Relaxed structures: CdS/Zn0.5Cd0.5Se on InP(110)

Each layer is strained to the substrate's lattice, and an alloy is one quasirandom cell.

A superlattice of the two layers (Cd48S32Se32Zn16), relaxed in r2SCAN:
128
Lattice="8.3226 0 0 0 11.77 0 0 0 33.1102" pbc="T T T"
S 2.07 4.296 0.958
Cd 0.015 5.792 1.047
S 6.241 4.371 1.118
Cd 4.134 5.774 1.112
S 2.071 10.25 1.066
S 6.241 10.29 1.09
Cd 0.01 11.731 1.105
Cd 4.14 11.729 1.075
Cd 2.079 2.872 3.078
S 0.002 7.292 3.099
S 4.152 7.293 3.146
Cd 2.078 8.759 3.125
Cd 6.237 8.751 3.116
S 0.001 1.418 3.176
S 4.155 1.412 3.157
Cd 6.238 2.86 3.155
S 2.078 4.353 5.153
S 6.242 4.361 5.209
Cd 0 5.821 5.18
Cd 4.158 5.814 5.215
S 2.078 10.226 5.201
S 6.242 10.223 5.192
Cd 4.16 11.685 5.209
Cd 8.321 11.687 5.226
Cd 2.079 2.878 7.229
S 0.002 1.41 7.281
S 4.16 1.415 7.258
Cd 6.244 2.872 7.267
S 0.002 7.283 7.262
S 4.159 7.288 7.282
Cd 2.078 8.748 7.268
Cd 6.244 8.743 7.257
S 2.08 4.343 9.31
S 6.245 4.35 9.335
Cd 0.004 5.812 9.34
Cd 4.16 5.805 9.349
S 2.081 10.234 9.331
S 6.245 10.238 9.312
Cd 4.161 11.696 9.316
Cd 0.003 11.701 9.35
S 0.004 1.394 11.429
S 4.163 1.401 11.38
Cd 2.081 2.863 11.377
Cd 6.247 2.86 11.392
S 0.004 7.295 11.408
S 4.163 7.291 11.412
Cd 2.085 8.757 11.396
Cd 6.244 8.751 11.367
S 2.078 4.371 13.424
S 6.254 4.363 13.44
S 6.247 10.212 13.444
Cd 4.168 11.681 13.442
Cd 0.002 5.827 13.486
Cd 4.169 5.812 13.485
S 2.086 10.214 13.481
Cd 0.003 11.681 13.501
S 4.165 1.492 15.428
Cd 2.07 2.921 15.508
Cd 6.272 2.913 15.531
Cd 2.07 8.732 15.55
Cd 6.261 8.723 15.507
S 0.018 1.411 15.565
S 0.006 7.233 15.617
S 4.163 7.266 15.582
Zn 0.023 0.121 17.501
Cd 4.131 0.089 17.539
Zn 4.14 5.943 17.502
Se 6.359 10.452 17.504
Se 2.083 4.553 17.6
Se 6.243 4.6 17.585
Zn 0.024 5.933 17.558
Se 1.956 10.359 17.639
Se 0.003 1.681 19.42
Se 4.161 1.808 19.543
Zn 6.28 3.093 19.52
Se 4.059 7.427 19.455
Zn 2.045 3.088 19.576
Se 0.119 7.291 19.622
Zn 2.043 8.824 19.561
Cd 6.297 8.828 19.576
Se 6.352 4.47 21.537
Se 2.077 10.244 21.546
Cd 4.109 0.149 21.59
Cd 0.046 0.16 21.581
Zn 0.035 5.863 21.637
Cd 4.115 5.879 21.596
Se 1.961 4.351 21.69
Se 6.241 10.391 21.679
Se 4.047 1.67 23.737
Se 0.001 7.161 23.733
Se 0.125 1.544 23.837
Zn 2.047 3.06 23.8
Cd 6.286 3.064 23.776
Se 4.164 7.287 23.83
Cd 2.037 8.836 23.776
Cd 6.29 8.835 23.794
Zn 0.033 0.13 25.838
Se 2.081 4.489 25.819
Zn 0.034 5.882 25.835
Zn 4.125 5.894 25.831
Se 6.355 10.496 25.836
Cd 4.111 0.113 25.859
Se 6.239 4.605 25.923
Se 1.95 10.362 25.931
Se 0.001 1.693 27.734
Se 4.053 7.419 27.745
Zn 6.276 3.086 27.844
Zn 2.044 8.815 27.843
Se 4.162 1.808 27.883
Zn 2.048 3.082 27.852
Se 0.124 7.279 27.866
Cd 6.296 8.818 27.877
Se 2.075 10.248 29.823
Cd 4.108 0.147 29.92
Cd 0.043 0.153 29.869
Se 6.348 4.468 29.857
Zn 0.041 5.856 29.884
Cd 4.109 5.876 29.883
Se 1.967 4.334 29.982
Se 6.239 10.387 29.986
Se 8.321 7.215 31.931
Se 0.108 1.547 32.106
Se 4.042 1.599 32.113
Zn 2.051 3.029 32.106
Cd 6.256 3.035 32.075
Se 4.162 7.305 32.09
Cd 2.05 8.856 32.061
Cd 6.273 8.855 32.115
